Relaxed structures from a DFT study of these cases:
- (1-ethyl-1,4-cyclohexadiene)(ethylbenzene)ruthenium adsorbed on a full inhibitor layer of acetic acid (bound by AcOH + OH* → C2H3O2* + H2O; 3.4 per nm²) on amorphous SiO2 with 4.1 OH per nm²
- the reaction [C2H3O2]* + Ru(PhEt)(Et-chd) → [C2H3O2]Ru(PhEt)* + Et-chd (Ru(PhEt)(Et-chd) = (1-ethyl-1,4-cyclohexadiene)(ethylbenzene)ruthenium) at a full inhibitor layer of acetic acid (bound by AcOH + OH* → C2H3O2* + H2O; 3.4 per nm²) on amorphous SiO2 with 4.1 OH per nm²
- the reaction O-H* + Ru(PhEt)(Et-chd) → O-Ru(PhEt)(Et-chd·H)* (Ru(PhEt)(Et-chd) = (1-ethyl-1,4-cyclohexadiene)(ethylbenzene)ruthenium) at a full inhibitor layer of acetic acid (bound by AcOH + OH* → C2H3O2* + H2O; 3.4 per nm²) on amorphous SiO2 with 4.1 OH per nm²
- the reaction Ru(PhEt)(Et-chd) → Ru(PhEt)* + Et-chd (Ru(PhEt)(Et-chd) = (1-ethyl-1,4-cyclohexadiene)(ethylbenzene)ruthenium) at a full inhibitor layer of acetic acid (bound by AcOH + OH* → C2H3O2* + H2O; 3.4 per nm²) on amorphous SiO2 with 4.1 OH per nm²
- (1-ethyl-1,4-cyclohexadiene)(ethylbenzene)ruthenium adsorbed on a full inhibitor layer of acetic acid (bound by AcOH + OH* → C2H3O2* + H2O; 3.4 per nm²), less one molecule per cell, on amorphous SiO2 with 4.1 OH per nm²
- the reaction O-H* + Ru(PhEt)(Et-chd) → O-Ru(PhEt)(Et-chd·H)* (Ru(PhEt)(Et-chd) = (1-ethyl-1,4-cyclohexadiene)(ethylbenzene)ruthenium) at a full inhibitor layer of acetic acid (bound by AcOH + OH* → C2H3O2* + H2O; 3.4 per nm²), less one molecule per cell, on amorphous SiO2 with 4.1 OH per nm²
- the reaction [C2H3O2]* + Ru(PhEt)(Et-chd) → [C2H3O2]Ru(PhEt)* + Et-chd (Ru(PhEt)(Et-chd) = (1-ethyl-1,4-cyclohexadiene)(ethylbenzene)ruthenium) at a full inhibitor layer of acetic acid (bound by AcOH + OH* → C2H3O2* + H2O; 3.4 per nm²), less one molecule per cell, on amorphous SiO2 with 4.1 OH per nm²
- the reaction Ru(PhEt)(Et-chd) → Ru(PhEt)* + Et-chd (Ru(PhEt)(Et-chd) = (1-ethyl-1,4-cyclohexadiene)(ethylbenzene)ruthenium) at a full inhibitor layer of acetic acid (bound by AcOH + OH* → C2H3O2* + H2O; 3.4 per nm²), less one molecule per cell, on amorphous SiO2 with 4.1 OH per nm²

They can include metastable forms and reference structures, such as a clean host or a free molecule. Learned potentials proposed many of the starting structures, and made any amorphous part.

A slab (C16H30O64RuSi29), relaxed in r2SCAN+rVV10 with the first 34 atoms held:
140
Lattice="12.0481 0 0 -0.1842 12.0409 0 0 0 30" pbc="T T F"
H 6.495 8.504 6
H 1.397 2.37 6.221
H 5.891 4.253 6.189
H 11.44 11.547 6.235
O 0.269 11.591 6.618
O 0.771 2.226 6.933
O 8.161 3.645 7.092
H 10.633 4.226 7.212
Si 6.606 3.958 7.436
Si 6.571 8.685 7.449
Si 0.771 0.764 7.654
O 7.192 10.182 7.744
H 2.94 4.14 7.884
Si 9.444 3.98 8.027
O 5.941 2.668 8.148
O 7.549 7.546 8.092
O 5.076 8.57 8.086
O 2.237 0.405 8.21
O 6.488 5.182 8.481
O 9.145 0.083 8.704
O 11.695 0.874 8.784
O 9.067 5.368 8.81
O 3.884 10.753 8.875
O 9.703 2.679 8.951
Si 7.654 6.183 8.968
Si 7.948 10.878 9.001
Si 3.326 0.06 9.346
Si 10.2 1.178 9.301
Si 4.285 9.267 9.312
O 8.806 9.659 9.647
O 2.968 8.441 9.835
O 6.863 11.426 10.101
O 5.329 9.28 10.562
O 2.308 11.819 10.685
Si 3.005 4.301 9.328
O 3.017 5.896 9.464
O 4.472 1.163 9.662
Si 5.357 2.519 9.664
O 4.371 3.745 9.988
O 1.788 3.601 10.14
O 7.296 6.473 10.509
Si 2.848 7.023 10.579
O 6.521 2.645 10.802
O 10.333 1.107 10.908
Si 9.216 9.485 11.207
O 1.405 6.774 11.282
O 10.696 10.033 11.463
O 11.722 3.284 11.556
O 4.134 7.036 11.585
Si 1.294 3.322 11.66
O 9.024 7.971 11.719
Si 7.113 11.469 11.717
O 9.021 3.173 11.812
Si 10.445 2.37 11.929
Si 7.671 7.103 11.936
Si 4.967 8.405 11.923
Si 7.581 2.438 12.01
Si 2.018 0.302 12.133
O 7.915 0.865 12.051
O 8.209 10.369 12.094
O 1.964 1.934 12.204
O 0.339 11.819 12.345
O 6.413 7.972 12.514
O 1.708 4.576 12.631
Si 1.188 6.118 12.761
Si 11.429 10.615 12.78
O 5.91 11.236 12.781
O 3.973 9.261 12.863
O 7.999 5.94 12.996
O 0.196 9.335 13.33
O 2.766 11.636 13.255
O 10.736 1.846 13.422
O 11.71 6.111 13.355
O 7.034 2.759 13.513
H 5.537 5.295 13.475
O 1.938 7.228 13.689
O 10.407 11.275 13.863
Si 3.347 10.283 13.955
Si 1.133 8.486 14.343
Si 5.93 11.242 14.427
Si 10.279 0.711 14.478
C 5.198 5.333 14.514
H 4.113 5.409 14.534
Si 8.386 5.943 14.563
O 8.715 0.999 14.772
Si 7.346 1.836 14.824
O 8.844 4.433 14.938
Si 11.24 6.553 14.856
O 9.671 6.909 14.861
O 2.226 9.539 14.866
O 7.169 10.308 14.928
O 6.198 0.717 14.955
H 5.496 4.383 14.975
O 4.518 10.711 14.955
C 5.769 6.475 15.272
O 7.147 6.541 15.43
O 0.08 7.806 15.395
H 9.574 9.538 15.438
H 9.606 4.351 15.526
O 1.526 5.087 15.567
O 11.054 0.862 15.891
O 11.372 5.267 15.917
O 5.066 7.265 15.909
C 7.583 9.808 16.136
O 7.152 2.715 16.205
C 0.546 4.698 16.151
C 9.053 9.853 16.339
H 10.537 1.4 16.513
H 0.349 2.654 16.562
H 9.38 10.874 16.559
O 6.826 9.346 16.972
C 0.505 3.578 17.126
O 9.171 2.666 17.205
C 8.027 3.07 17.16
H 9.318 9.211 17.175
H 2.204 7.702 17.313
H 2.385 10.213 17.449
Ru 4.971 8.554 17.495
H 1.467 3.505 17.626
H 7.219 4.972 17.622
H 3.305 5.537 17.672
H 11.738 3.684 17.838
C 2.927 8.164 17.98
C 3.043 9.579 18.029
C 7.426 4.026 18.134
H 6.468 3.645 18.486
C 3.579 5.819 18.694
C 3.771 7.307 18.763
C 4.1 10.119 18.788
H 4.303 11.183 18.755
H 4.531 5.329 18.918
H 8.103 4.198 18.964
H 1.535 5.776 19.433
C 4.748 7.874 19.629
C 4.954 9.271 19.56
H 2.412 4.259 19.68
C 2.508 5.346 19.681
H 5.792 9.714 20.086
H 5.361 7.247 20.265
H 2.756 5.66 20.696
